Relaxed surfaces of La6Nd4Ir23 (R-3m)

Miller indices refer to the conventional cell with roughly a = 5.4 Å, c = 145.6 Å. A slab's termination, or an adsorbate's site, needn't be the most stable one. Unless it was free, the lattice is the bulk crystal's, which may come from another functional.

A (0001) slab (92 Ir, 24 La and 16 Nd atoms), relaxed in RPBE with the first 114 atoms held:
132
Lattice="5.4479 0 0 0 9.436 0 0 0 65.3525" pbc="T T F"
La 0 3.145 11.779
La 2.724 7.863 11.779
Ir 2.724 1.573 12.374
Ir 0 6.291 12.374
Nd 0 0 12.923
Nd 2.724 4.718 12.923
Ir 2.724 0.004 14.629
Ir 1.365 2.357 14.629
Ir 4.083 2.357 14.629
Ir 0 4.722 14.629
Ir 1.359 7.075 14.629
Ir 4.089 7.075 14.629
Nd 0 0 16.295
Nd 2.724 4.718 16.295
Ir 0 3.145 16.86
Ir 2.724 7.863 16.86
Nd 2.724 1.573 17.425
Nd 0 6.291 17.425
Ir 0 1.569 19.091
Ir 1.365 3.933 19.091
Ir 4.083 3.933 19.091
Ir 2.724 6.287 19.091
Ir 1.359 8.651 19.091
Ir 4.089 8.651 19.091
Nd 2.724 1.573 20.797
Nd 0 6.291 20.797
Ir 0 0 21.347
Ir 2.724 4.718 21.347
La 0 3.145 21.942
La 2.724 7.863 21.942
Ir 1.371 0.791 23.592
Ir 4.077 0.791 23.592
Ir 2.724 3.135 23.592
Ir 1.353 5.509 23.592
Ir 4.094 5.509 23.592
Ir 0 7.854 23.592
La 0 3.145 25.388
La 2.724 7.863 25.388
Ir 2.724 1.573 25.9
Ir 0 6.291 25.9
La 0 0 26.283
La 2.724 4.718 26.283
Ir 2.724 0.001 28.264
Ir 1.363 2.359 28.264
Ir 4.085 2.359 28.264
Ir 0 4.719 28.264
Ir 1.361 7.077 28.264
Ir 4.087 7.077 28.264
Ir 0 0 28.922
Ir 2.724 4.718 28.922
Ir 0 3.145 30.54
Ir 2.724 7.863 30.54
La 2.724 1.573 30.861
La 0 6.291 30.861
Ir 0 1.532 32.677
Ir 1.397 3.952 32.677
Ir 4.05 3.952 32.677
Ir 2.724 6.25 32.677
Ir 1.327 8.67 32.677
Ir 4.121 8.67 32.677
La 2.724 1.573 34.315
La 0 6.291 34.315
Ir 0 0 35.009
Ir 2.724 4.718 35.009
La 0 3.145 35.456
La 2.724 7.863 35.456
Ir 1.365 0.788 37.235
Ir 4.083 0.788 37.235
Ir 2.724 3.142 37.235
Ir 1.359 5.506 37.235
Ir 4.088 5.506 37.235
Ir 0 7.86 37.235
Nd 0 3.145 38.873
Nd 2.724 7.863 38.873
Ir 2.724 1.573 39.484
Ir 0 6.291 39.484
Nd 0 0 40.03
Nd 2.724 4.718 40.03
Ir 2.724 0 41.716
Ir 1.362 2.359 41.716
Ir 4.086 2.359 41.716
Ir 0 4.718 41.716
Ir 1.362 7.077 41.716
Ir 4.086 7.077 41.716
Nd 0 0 43.403
Nd 2.724 4.718 43.403
Ir 0 3.145 43.949
Ir 2.724 7.863 43.949
Nd 2.724 1.573 44.56
Nd 0 6.291 44.56
Ir 0 1.576 46.198
Ir 1.359 3.93 46.198
Ir 4.088 3.93 46.198
Ir 2.724 6.294 46.198
Ir 1.365 8.648 46.198
Ir 4.083 8.648 46.198
La 2.724 1.573 47.977
La 0 6.291 47.977
Ir 0 0 48.424
Ir 2.724 4.718 48.424
La 0 3.145 49.118
La 2.724 7.863 49.118
Ir 1.327 0.766 50.756
Ir 4.121 0.766 50.756
Ir 2.724 3.186 50.756
Ir 1.397 5.484 50.756
Ir 4.05 5.484 50.756
Ir 0 7.904 50.756
La 0 3.145 52.572
La 2.724 7.863 52.572
Ir 2.724 1.573 52.893
Ir 0 6.291 52.893
Ir 0 0 54.51
Ir 2.724 4.718 54.51
Ir 0 0.043 7.988
La 2.724 8.131 8.325
La 0 2.95 8.435
Ir 2.724 3.158 10.132
Ir 0 7.81 10.065
Ir 1.368 0.792 10.165
Ir 4.079 0.792 10.165
Ir 1.391 5.481 10.167
Ir 4.057 5.481 10.167
Ir 1.38 2.35 55.087
Ir 4.068 2.35 55.087
Ir 0 4.741 55.128
Ir 1.382 7.081 55.086
Ir 4.066 7.081 55.086
Ir 2.724 9.407 55.094
La 0 0.286 57.083
La 2.724 4.428 57.165
Ir 0 3.17 57.301

A (0001) slab with N added as an adsorbate (92 Ir, 24 La, 1 N and 16 Nd atoms), relaxed in RPBE with the first 121 atoms held:
133
Lattice="5.4479 0 0 0 9.436 0 0 0 65.3525" pbc="T T F"
Ir 0 0.043 6.738
La 2.724 8.131 7.075
La 0 2.95 7.185
Ir 0 7.81 8.815
Ir 1.368 0.792 8.915
Ir 4.079 0.792 8.915
Ir 2.724 3.158 8.882
Ir 1.391 5.481 8.917
Ir 4.057 5.481 8.917
La 0 3.145 10.529
La 2.724 7.863 10.529
Ir 2.724 1.573 11.124
Ir 0 6.291 11.124
Nd 0 0 11.673
Nd 2.724 4.718 11.673
Ir 2.724 0.004 13.379
Ir 1.365 2.357 13.379
Ir 4.083 2.357 13.379
Ir 0 4.722 13.379
Ir 1.359 7.075 13.379
Ir 4.089 7.075 13.379
Nd 0 0 15.045
Nd 2.724 4.718 15.045
Ir 0 3.145 15.61
Ir 2.724 7.863 15.61
Nd 2.724 1.573 16.175
Nd 0 6.291 16.175
Ir 0 1.569 17.841
Ir 1.365 3.933 17.841
Ir 4.083 3.933 17.841
Ir 2.724 6.287 17.841
Ir 1.359 8.651 17.841
Ir 4.089 8.651 17.841
Nd 2.724 1.573 19.547
Nd 0 6.291 19.547
Ir 0 0 20.097
Ir 2.724 4.718 20.097
La 0 3.145 20.692
La 2.724 7.863 20.692
Ir 1.371 0.791 22.342
Ir 4.077 0.791 22.342
Ir 2.724 3.135 22.342
Ir 1.353 5.509 22.342
Ir 4.094 5.509 22.342
Ir 0 7.854 22.342
La 0 3.145 24.138
La 2.724 7.863 24.138
Ir 2.724 1.573 24.65
Ir 0 6.291 24.65
La 0 0 25.033
La 2.724 4.718 25.033
Ir 2.724 0.001 27.014
Ir 1.363 2.359 27.014
Ir 4.085 2.359 27.014
Ir 0 4.719 27.014
Ir 1.361 7.077 27.014
Ir 4.087 7.077 27.014
Ir 0 0 27.672
Ir 2.724 4.718 27.672
Ir 0 3.145 29.29
Ir 2.724 7.863 29.29
La 2.724 1.573 29.611
La 0 6.291 29.611
Ir 0 1.532 31.427
Ir 1.397 3.952 31.427
Ir 4.05 3.952 31.427
Ir 2.724 6.25 31.427
Ir 1.327 8.67 31.427
Ir 4.121 8.67 31.427
La 2.724 1.573 33.065
La 0 6.291 33.065
Ir 0 0 33.759
Ir 2.724 4.718 33.759
La 0 3.145 34.206
La 2.724 7.863 34.206
Ir 1.365 0.788 35.985
Ir 4.083 0.788 35.985
Ir 2.724 3.142 35.985
Ir 1.359 5.506 35.985
Ir 4.088 5.506 35.985
Ir 0 7.86 35.985
Nd 0 3.145 37.623
Nd 2.724 7.863 37.623
Ir 2.724 1.573 38.234
Ir 0 6.291 38.234
Nd 0 0 38.78
Nd 2.724 4.718 38.78
Ir 2.724 0 40.466
Ir 1.362 2.359 40.466
Ir 4.086 2.359 40.466
Ir 0 4.718 40.466
Ir 1.362 7.077 40.466
Ir 4.086 7.077 40.466
Nd 0 0 42.153
Nd 2.724 4.718 42.153
Ir 0 3.145 42.699
Ir 2.724 7.863 42.699
Nd 2.724 1.573 43.31
Nd 0 6.291 43.31
Ir 0 1.576 44.948
Ir 1.359 3.93 44.948
Ir 4.088 3.93 44.948
Ir 2.724 6.294 44.948
Ir 1.365 8.648 44.948
Ir 4.083 8.648 44.948
La 2.724 1.573 46.727
La 0 6.291 46.727
Ir 0 0 47.174
Ir 2.724 4.718 47.174
La 0 3.145 47.868
La 2.724 7.863 47.868
Ir 1.327 0.766 49.506
Ir 4.121 0.766 49.506
Ir 2.724 3.186 49.506
Ir 1.397 5.484 49.506
Ir 4.05 5.484 49.506
Ir 0 7.904 49.506
La 0 3.145 51.322
La 2.724 7.863 51.322
Ir 2.724 1.573 51.643
Ir 0 6.291 51.643
Ir 1.347 0.726 53.701
Ir 4.1 0.726 53.701
Ir 2.724 3.198 53.698
Ir 1.403 5.445 53.741
Ir 4.044 5.445 53.74
Ir 0 7.9 53.713
Ir 2.724 7.813 54.12
Ir 0 3.153 54.248
Ir 0 0.383 55.94
La 2.724 1.725 56.113
La 5.447 6.448 56.091
N 0 8.647 57.243

A (0001) slab with N added as an adsorbate (92 Ir, 24 La, 1 N and 16 Nd atoms), relaxed in RPBE with the first 121 atoms held:
133
Lattice="5.4479 0 0 0 9.436 0 0 0 65.3525" pbc="T T F"
Ir 0 0.043 6.738
La 2.724 8.131 7.075
La 0 2.95 7.185
Ir 0 7.81 8.815
Ir 1.368 0.792 8.915
Ir 4.079 0.792 8.915
Ir 2.724 3.158 8.882
Ir 1.391 5.481 8.917
Ir 4.057 5.481 8.917
La 0 3.145 10.529
La 2.724 7.863 10.529
Ir 2.724 1.573 11.124
Ir 0 6.291 11.124
Nd 0 0 11.673
Nd 2.724 4.718 11.673
Ir 2.724 0.004 13.379
Ir 1.365 2.357 13.379
Ir 4.083 2.357 13.379
Ir 0 4.722 13.379
Ir 1.359 7.075 13.379
Ir 4.089 7.075 13.379
Nd 0 0 15.045
Nd 2.724 4.718 15.045
Ir 0 3.145 15.61
Ir 2.724 7.863 15.61
Nd 2.724 1.573 16.175
Nd 0 6.291 16.175
Ir 0 1.569 17.841
Ir 1.365 3.933 17.841
Ir 4.083 3.933 17.841
Ir 2.724 6.287 17.841
Ir 1.359 8.651 17.841
Ir 4.089 8.651 17.841
Nd 2.724 1.573 19.547
Nd 0 6.291 19.547
Ir 0 0 20.097
Ir 2.724 4.718 20.097
La 0 3.145 20.692
La 2.724 7.863 20.692
Ir 1.371 0.791 22.342
Ir 4.077 0.791 22.342
Ir 2.724 3.135 22.342
Ir 1.353 5.509 22.342
Ir 4.094 5.509 22.342
Ir 0 7.854 22.342
La 0 3.145 24.138
La 2.724 7.863 24.138
Ir 2.724 1.573 24.65
Ir 0 6.291 24.65
La 0 0 25.033
La 2.724 4.718 25.033
Ir 2.724 0.001 27.014
Ir 1.363 2.359 27.014
Ir 4.085 2.359 27.014
Ir 0 4.719 27.014
Ir 1.361 7.077 27.014
Ir 4.087 7.077 27.014
Ir 0 0 27.672
Ir 2.724 4.718 27.672
Ir 0 3.145 29.29
Ir 2.724 7.863 29.29
La 2.724 1.573 29.611
La 0 6.291 29.611
Ir 0 1.532 31.427
Ir 1.397 3.952 31.427
Ir 4.05 3.952 31.427
Ir 2.724 6.25 31.427
Ir 1.327 8.67 31.427
Ir 4.121 8.67 31.427
La 2.724 1.573 33.065
La 0 6.291 33.065
Ir 0 0 33.759
Ir 2.724 4.718 33.759
La 0 3.145 34.206
La 2.724 7.863 34.206
Ir 1.365 0.788 35.985
Ir 4.083 0.788 35.985
Ir 2.724 3.142 35.985
Ir 1.359 5.506 35.985
Ir 4.088 5.506 35.985
Ir 0 7.86 35.985
Nd 0 3.145 37.623
Nd 2.724 7.863 37.623
Ir 2.724 1.573 38.234
Ir 0 6.291 38.234
Nd 0 0 38.78
Nd 2.724 4.718 38.78
Ir 2.724 0 40.466
Ir 1.362 2.359 40.466
Ir 4.086 2.359 40.466
Ir 0 4.718 40.466
Ir 1.362 7.077 40.466
Ir 4.086 7.077 40.466
Nd 0 0 42.153
Nd 2.724 4.718 42.153
Ir 0 3.145 42.699
Ir 2.724 7.863 42.699
Nd 2.724 1.573 43.31
Nd 0 6.291 43.31
Ir 0 1.576 44.948
Ir 1.359 3.93 44.948
Ir 4.088 3.93 44.948
Ir 2.724 6.294 44.948
Ir 1.365 8.648 44.948
Ir 4.083 8.648 44.948
La 2.724 1.573 46.727
La 0 6.291 46.727
Ir 0 0 47.174
Ir 2.724 4.718 47.174
La 0 3.145 47.868
La 2.724 7.863 47.868
Ir 1.327 0.766 49.506
Ir 4.121 0.766 49.506
Ir 2.724 3.186 49.506
Ir 1.397 5.484 49.506
Ir 4.05 5.484 49.506
Ir 0 7.904 49.506
La 0 3.145 51.322
La 2.724 7.863 51.322
Ir 2.724 1.573 51.643
Ir 0 6.291 51.643
Ir 0 9.425 53.367
Ir 2.724 4.706 53.493
Ir 1.383 7.059 53.884
Ir 4.065 7.059 53.884
Ir 2.724 9.408 53.876
Ir 1.399 2.315 53.953
Ir 4.049 2.315 53.953
Ir 0 4.753 53.99
La 0 0.007 55.887
Ir 0 3.133 56.063
La 2.724 4.604 56.076
N 0 3.3 57.786

A (0001) slab with N added as an adsorbate (92 Ir, 24 La, 1 N and 16 Nd atoms), relaxed in RPBE with the first 123 atoms held:
133
Lattice="5.4479 0 0 0 9.436 0 0 0 65.3525" pbc="T T F"
Ir 0 3.17 6.801
La 2.724 4.428 6.937
La 0 0.286 7.019
Ir 1.38 2.35 9.015
Ir 4.068 2.35 9.015
Ir 0 4.741 8.974
Ir 1.382 7.081 9.016
Ir 4.066 7.081 9.016
Ir 2.724 9.407 9.009
Ir 0 0 9.592
Ir 2.724 4.718 9.592
Ir 2.724 1.573 11.209
Ir 0 6.291 11.209
La 0 3.145 11.53
La 2.724 7.863 11.53
Ir 1.327 0.766 13.347
Ir 4.121 0.766 13.347
Ir 2.724 3.186 13.347
Ir 1.397 5.484 13.347
Ir 4.05 5.484 13.347
Ir 0 7.904 13.347
La 0 3.145 14.984
La 2.724 7.863 14.984
Ir 0 0 15.678
Ir 2.724 4.718 15.678
La 2.724 1.573 16.125
La 0 6.291 16.125
Ir 0 1.576 17.904
Ir 1.359 3.93 17.904
Ir 4.088 3.93 17.904
Ir 2.724 6.294 17.904
Ir 1.365 8.648 17.904
Ir 4.083 8.648 17.904
Nd 2.724 1.573 19.543
Nd 0 6.291 19.543
Ir 0 3.145 20.154
Ir 2.724 7.863 20.154
Nd 0 0 20.7
Nd 2.724 4.718 20.7
Ir 2.724 0 22.386
Ir 1.362 2.359 22.386
Ir 4.086 2.359 22.386
Ir 0 4.718 22.386
Ir 1.362 7.077 22.386
Ir 4.086 7.077 22.386
Nd 0 0 24.072
Nd 2.724 4.718 24.072
Ir 2.724 1.573 24.619
Ir 0 6.291 24.619
Nd 0 3.145 25.23
Nd 2.724 7.863 25.23
Ir 1.365 0.788 26.868
Ir 4.083 0.788 26.868
Ir 2.724 3.142 26.868
Ir 1.359 5.506 26.868
Ir 4.088 5.506 26.868
Ir 0 7.86 26.868
La 0 3.145 28.647
La 2.724 7.863 28.647
Ir 0 0 29.094
Ir 2.724 4.718 29.094
La 2.724 1.573 29.788
La 0 6.291 29.788
Ir 0 1.532 31.426
Ir 1.397 3.952 31.426
Ir 4.05 3.952 31.426
Ir 2.724 6.25 31.426
Ir 1.327 8.67 31.426
Ir 4.121 8.67 31.426
La 2.724 1.573 33.242
La 0 6.291 33.242
Ir 0 3.145 33.563
Ir 2.724 7.863 33.563
Ir 0 0 35.18
Ir 2.724 4.718 35.18
Ir 2.724 0.001 35.839
Ir 1.363 2.359 35.839
Ir 4.085 2.359 35.839
Ir 0 4.719 35.839
Ir 1.361 7.077 35.839
Ir 4.087 7.077 35.839
La 0 0 37.819
La 2.724 4.718 37.819
Ir 2.724 1.573 38.202
Ir 0 6.291 38.202
La 0 3.145 38.715
La 2.724 7.863 38.715
Ir 1.371 0.791 40.51
Ir 4.077 0.791 40.51
Ir 2.724 3.135 40.51
Ir 1.353 5.509 40.51
Ir 4.094 5.509 40.51
Ir 0 7.854 40.51
La 0 3.145 42.161
La 2.724 7.863 42.161
Ir 0 0 42.756
Ir 2.724 4.718 42.756
Nd 2.724 1.573 43.305
Nd 0 6.291 43.305
Ir 0 1.569 45.011
Ir 1.365 3.933 45.011
Ir 4.083 3.933 45.011
Ir 2.724 6.287 45.011
Ir 1.359 8.651 45.011
Ir 4.089 8.651 45.011
Nd 2.724 1.573 46.677
Nd 0 6.291 46.677
Ir 0 3.145 47.242
Ir 2.724 7.863 47.242
Nd 0 0 47.808
Nd 2.724 4.718 47.808
Ir 2.724 0.004 49.473
Ir 1.365 2.357 49.473
Ir 4.083 2.357 49.473
Ir 0 4.722 49.473
Ir 1.359 7.075 49.473
Ir 4.089 7.075 49.473
Nd 0 0 51.179
Nd 2.724 4.718 51.179
Ir 2.724 1.573 51.729
Ir 0 6.291 51.729
La 0 3.145 52.324
La 2.724 7.863 52.324
Ir 1.357 0.817 53.931
Ir 4.09 0.817 53.932
Ir 0.001 7.838 54
Ir 2.724 3.094 54.07
Ir 1.302 5.519 54.089
Ir 4.144 5.519 54.089
N 2.723 4.72 55.227
La 0.001 2.84 55.809
La 2.726 8.164 55.785
Ir 0 0.068 56.136

A (0001) slab with N added as an adsorbate (92 Ir, 24 La, 1 N and 16 Nd atoms), relaxed in RPBE with the first 121 atoms held:
133
Lattice="5.4479 0 0 0 9.436 0 0 0 65.3525" pbc="T T F"
Ir 0 0.043 6.738
La 2.724 8.131 7.075
La 0 2.95 7.185
Ir 0 7.81 8.815
Ir 1.368 0.792 8.915
Ir 4.079 0.792 8.915
Ir 2.724 3.158 8.882
Ir 1.391 5.481 8.917
Ir 4.057 5.481 8.917
La 0 3.145 10.529
La 2.724 7.863 10.529
Ir 2.724 1.573 11.124
Ir 0 6.291 11.124
Nd 0 0 11.673
Nd 2.724 4.718 11.673
Ir 2.724 0.004 13.379
Ir 1.365 2.357 13.379
Ir 4.083 2.357 13.379
Ir 0 4.722 13.379
Ir 1.359 7.075 13.379
Ir 4.089 7.075 13.379
Nd 0 0 15.045
Nd 2.724 4.718 15.045
Ir 0 3.145 15.61
Ir 2.724 7.863 15.61
Nd 2.724 1.573 16.175
Nd 0 6.291 16.175
Ir 0 1.569 17.841
Ir 1.365 3.933 17.841
Ir 4.083 3.933 17.841
Ir 2.724 6.287 17.841
Ir 1.359 8.651 17.841
Ir 4.089 8.651 17.841
Nd 2.724 1.573 19.547
Nd 0 6.291 19.547
Ir 0 0 20.097
Ir 2.724 4.718 20.097
La 0 3.145 20.692
La 2.724 7.863 20.692
Ir 1.371 0.791 22.342
Ir 4.077 0.791 22.342
Ir 2.724 3.135 22.342
Ir 1.353 5.509 22.342
Ir 4.094 5.509 22.342
Ir 0 7.854 22.342
La 0 3.145 24.138
La 2.724 7.863 24.138
Ir 2.724 1.573 24.65
Ir 0 6.291 24.65
La 0 0 25.033
La 2.724 4.718 25.033
Ir 2.724 0.001 27.014
Ir 1.363 2.359 27.014
Ir 4.085 2.359 27.014
Ir 0 4.719 27.014
Ir 1.361 7.077 27.014
Ir 4.087 7.077 27.014
Ir 0 0 27.672
Ir 2.724 4.718 27.672
Ir 0 3.145 29.29
Ir 2.724 7.863 29.29
La 2.724 1.573 29.611
La 0 6.291 29.611
Ir 0 1.532 31.427
Ir 1.397 3.952 31.427
Ir 4.05 3.952 31.427
Ir 2.724 6.25 31.427
Ir 1.327 8.67 31.427
Ir 4.121 8.67 31.427
La 2.724 1.573 33.065
La 0 6.291 33.065
Ir 0 0 33.759
Ir 2.724 4.718 33.759
La 0 3.145 34.206
La 2.724 7.863 34.206
Ir 1.365 0.788 35.985
Ir 4.083 0.788 35.985
Ir 2.724 3.142 35.985
Ir 1.359 5.506 35.985
Ir 4.088 5.506 35.985
Ir 0 7.86 35.985
Nd 0 3.145 37.623
Nd 2.724 7.863 37.623
Ir 2.724 1.573 38.234
Ir 0 6.291 38.234
Nd 0 0 38.78
Nd 2.724 4.718 38.78
Ir 2.724 0 40.466
Ir 1.362 2.359 40.466
Ir 4.086 2.359 40.466
Ir 0 4.718 40.466
Ir 1.362 7.077 40.466
Ir 4.086 7.077 40.466
Nd 0 0 42.153
Nd 2.724 4.718 42.153
Ir 0 3.145 42.699
Ir 2.724 7.863 42.699
Nd 2.724 1.573 43.31
Nd 0 6.291 43.31
Ir 0 1.576 44.948
Ir 1.359 3.93 44.948
Ir 4.088 3.93 44.948
Ir 2.724 6.294 44.948
Ir 1.365 8.648 44.948
Ir 4.083 8.648 44.948
La 2.724 1.573 46.727
La 0 6.291 46.727
Ir 0 0 47.174
Ir 2.724 4.718 47.174
La 0 3.145 47.868
La 2.724 7.863 47.868
Ir 1.327 0.766 49.506
Ir 4.121 0.766 49.506
Ir 2.724 3.186 49.506
Ir 1.397 5.484 49.506
Ir 4.05 5.484 49.506
Ir 0 7.904 49.506
La 0 3.145 51.322
La 2.724 7.863 51.322
Ir 2.724 1.573 51.643
Ir 0 6.291 51.643
Ir 3.936 5.388 53.577
Ir 1.209 0.656 53.678
Ir 4.057 0.677 53.719
Ir 2.664 3.115 53.802
Ir 1.321 5.472 53.843
Ir 5.382 7.809 53.779
Ir 5.308 3.011 54.211
Ir 2.625 7.789 54.17
La 2.531 1.243 56.028
Ir 1.661 4.137 56.016
La 4.484 5.751 56.216
N 2.543 4.628 57.456

A (0001) slab (92 Ir, 24 La and 16 Nd atoms), relaxed in RPBE with the first 121 atoms held:
132
Lattice="5.4479 0 0 0 9.436 0 0 0 65.3525" pbc="T T F"
Ir 0 0.043 6.738
La 2.724 8.131 7.075
La 0 2.95 7.185
Ir 0 7.81 8.815
Ir 1.368 0.792 8.915
Ir 4.079 0.792 8.915
Ir 2.724 3.158 8.882
Ir 1.391 5.481 8.917
Ir 4.057 5.481 8.917
La 0 3.145 10.529
La 2.724 7.863 10.529
Ir 2.724 1.573 11.124
Ir 0 6.291 11.124
Nd 0 0 11.673
Nd 2.724 4.718 11.673
Ir 2.724 0.004 13.379
Ir 1.365 2.357 13.379
Ir 4.083 2.357 13.379
Ir 0 4.722 13.379
Ir 1.359 7.075 13.379
Ir 4.089 7.075 13.379
Nd 0 0 15.045
Nd 2.724 4.718 15.045
Ir 0 3.145 15.61
Ir 2.724 7.863 15.61
Nd 2.724 1.573 16.175
Nd 0 6.291 16.175
Ir 0 1.569 17.841
Ir 1.365 3.933 17.841
Ir 4.083 3.933 17.841
Ir 2.724 6.287 17.841
Ir 1.359 8.651 17.841
Ir 4.089 8.651 17.841
Nd 2.724 1.573 19.547
Nd 0 6.291 19.547
Ir 0 0 20.097
Ir 2.724 4.718 20.097
La 0 3.145 20.692
La 2.724 7.863 20.692
Ir 1.371 0.791 22.342
Ir 4.077 0.791 22.342
Ir 2.724 3.135 22.342
Ir 1.353 5.509 22.342
Ir 4.094 5.509 22.342
Ir 0 7.854 22.342
La 0 3.145 24.138
La 2.724 7.863 24.138
Ir 2.724 1.573 24.65
Ir 0 6.291 24.65
La 0 0 25.033
La 2.724 4.718 25.033
Ir 2.724 0.001 27.014
Ir 1.363 2.359 27.014
Ir 4.085 2.359 27.014
Ir 0 4.719 27.014
Ir 1.361 7.077 27.014
Ir 4.087 7.077 27.014
Ir 0 0 27.672
Ir 2.724 4.718 27.672
Ir 0 3.145 29.29
Ir 2.724 7.863 29.29
La 2.724 1.573 29.611
La 0 6.291 29.611
Ir 0 1.532 31.427
Ir 1.397 3.952 31.427
Ir 4.05 3.952 31.427
Ir 2.724 6.25 31.427
Ir 1.327 8.67 31.427
Ir 4.121 8.67 31.427
La 2.724 1.573 33.065
La 0 6.291 33.065
Ir 0 0 33.759
Ir 2.724 4.718 33.759
La 0 3.145 34.206
La 2.724 7.863 34.206
Ir 1.365 0.788 35.985
Ir 4.083 0.788 35.985
Ir 2.724 3.142 35.985
Ir 1.359 5.506 35.985
Ir 4.088 5.506 35.985
Ir 0 7.86 35.985
Nd 0 3.145 37.623
Nd 2.724 7.863 37.623
Ir 2.724 1.573 38.234
Ir 0 6.291 38.234
Nd 0 0 38.78
Nd 2.724 4.718 38.78
Ir 2.724 0 40.466
Ir 1.362 2.359 40.466
Ir 4.086 2.359 40.466
Ir 0 4.718 40.466
Ir 1.362 7.077 40.466
Ir 4.086 7.077 40.466
Nd 0 0 42.153
Nd 2.724 4.718 42.153
Ir 0 3.145 42.699
Ir 2.724 7.863 42.699
Nd 2.724 1.573 43.31
Nd 0 6.291 43.31
Ir 0 1.576 44.948
Ir 1.359 3.93 44.948
Ir 4.088 3.93 44.948
Ir 2.724 6.294 44.948
Ir 1.365 8.648 44.948
Ir 4.083 8.648 44.948
La 2.724 1.573 46.727
La 0 6.291 46.727
Ir 0 0 47.174
Ir 2.724 4.718 47.174
La 0 3.145 47.868
La 2.724 7.863 47.868
Ir 1.327 0.766 49.506
Ir 4.121 0.766 49.506
Ir 2.724 3.186 49.506
Ir 1.397 5.484 49.506
Ir 4.05 5.484 49.506
Ir 0 7.904 49.506
La 0 3.145 51.322
La 2.724 7.863 51.322
Ir 2.724 1.573 51.643
Ir 0 6.291 51.643
Ir 0 9.364 53.343
Ir 2.724 4.765 53.555
Ir 1.382 2.332 53.866
Ir 4.066 2.332 53.866
Ir 1.376 7.069 53.892
Ir 4.072 7.069 53.892
Ir 2.724 9.401 53.866
Ir 0 4.731 53.975
La 0 0.276 55.893
Ir 0 3.131 56.104
La 2.724 4.192 56.135

A (0001) slab with O added as an adsorbate (92 Ir, 24 La, 16 Nd and 1 O atoms), relaxed in RPBE with the first 123 atoms held:
133
Lattice="5.4479 0 0 0 9.436 0 0 0 65.3525" pbc="T T F"
Ir 0 3.17 6.801
La 2.724 4.428 6.937
La 0 0.286 7.019
Ir 1.38 2.35 9.015
Ir 4.068 2.35 9.015
Ir 0 4.741 8.974
Ir 1.382 7.081 9.016
Ir 4.066 7.081 9.016
Ir 2.724 9.407 9.009
Ir 0 0 9.592
Ir 2.724 4.718 9.592
Ir 2.724 1.573 11.209
Ir 0 6.291 11.209
La 0 3.145 11.53
La 2.724 7.863 11.53
Ir 1.327 0.766 13.347
Ir 4.121 0.766 13.347
Ir 2.724 3.186 13.347
Ir 1.397 5.484 13.347
Ir 4.05 5.484 13.347
Ir 0 7.904 13.347
La 0 3.145 14.984
La 2.724 7.863 14.984
Ir 0 0 15.678
Ir 2.724 4.718 15.678
La 2.724 1.573 16.125
La 0 6.291 16.125
Ir 0 1.576 17.904
Ir 1.359 3.93 17.904
Ir 4.088 3.93 17.904
Ir 2.724 6.294 17.904
Ir 1.365 8.648 17.904
Ir 4.083 8.648 17.904
Nd 2.724 1.573 19.543
Nd 0 6.291 19.543
Ir 0 3.145 20.154
Ir 2.724 7.863 20.154
Nd 0 0 20.7
Nd 2.724 4.718 20.7
Ir 2.724 0 22.386
Ir 1.362 2.359 22.386
Ir 4.086 2.359 22.386
Ir 0 4.718 22.386
Ir 1.362 7.077 22.386
Ir 4.086 7.077 22.386
Nd 0 0 24.072
Nd 2.724 4.718 24.072
Ir 2.724 1.573 24.619
Ir 0 6.291 24.619
Nd 0 3.145 25.23
Nd 2.724 7.863 25.23
Ir 1.365 0.788 26.868
Ir 4.083 0.788 26.868
Ir 2.724 3.142 26.868
Ir 1.359 5.506 26.868
Ir 4.088 5.506 26.868
Ir 0 7.86 26.868
La 0 3.145 28.647
La 2.724 7.863 28.647
Ir 0 0 29.094
Ir 2.724 4.718 29.094
La 2.724 1.573 29.788
La 0 6.291 29.788
Ir 0 1.532 31.426
Ir 1.397 3.952 31.426
Ir 4.05 3.952 31.426
Ir 2.724 6.25 31.426
Ir 1.327 8.67 31.426
Ir 4.121 8.67 31.426
La 2.724 1.573 33.242
La 0 6.291 33.242
Ir 0 3.145 33.563
Ir 2.724 7.863 33.563
Ir 0 0 35.18
Ir 2.724 4.718 35.18
Ir 2.724 0.001 35.839
Ir 1.363 2.359 35.839
Ir 4.085 2.359 35.839
Ir 0 4.719 35.839
Ir 1.361 7.077 35.839
Ir 4.087 7.077 35.839
La 0 0 37.819
La 2.724 4.718 37.819
Ir 2.724 1.573 38.202
Ir 0 6.291 38.202
La 0 3.145 38.715
La 2.724 7.863 38.715
Ir 1.371 0.791 40.51
Ir 4.077 0.791 40.51
Ir 2.724 3.135 40.51
Ir 1.353 5.509 40.51
Ir 4.094 5.509 40.51
Ir 0 7.854 40.51
La 0 3.145 42.161
La 2.724 7.863 42.161
Ir 0 0 42.756
Ir 2.724 4.718 42.756
Nd 2.724 1.573 43.305
Nd 0 6.291 43.305
Ir 0 1.569 45.011
Ir 1.365 3.933 45.011
Ir 4.083 3.933 45.011
Ir 2.724 6.287 45.011
Ir 1.359 8.651 45.011
Ir 4.089 8.651 45.011
Nd 2.724 1.573 46.677
Nd 0 6.291 46.677
Ir 0 3.145 47.242
Ir 2.724 7.863 47.242
Nd 0 0 47.808
Nd 2.724 4.718 47.808
Ir 2.724 0.004 49.473
Ir 1.365 2.357 49.473
Ir 4.083 2.357 49.473
Ir 0 4.722 49.473
Ir 1.359 7.075 49.473
Ir 4.089 7.075 49.473
Nd 0 0 51.179
Nd 2.724 4.718 51.179
Ir 2.724 1.573 51.729
Ir 0 6.291 51.729
La 0 3.145 52.324
La 2.724 7.863 52.324
Ir 2.719 3.191 53.917
Ir 1.406 5.554 53.95
Ir 1.406 0.787 53.987
Ir 4.039 0.775 53.975
Ir 4.04 5.559 53.952
Ir 5.446 7.817 54.123
La 5.424 3.213 55.82
La 2.705 8.02 55.771
Ir 5.445 0.248 56.068
O 5.415 1.611 57.42
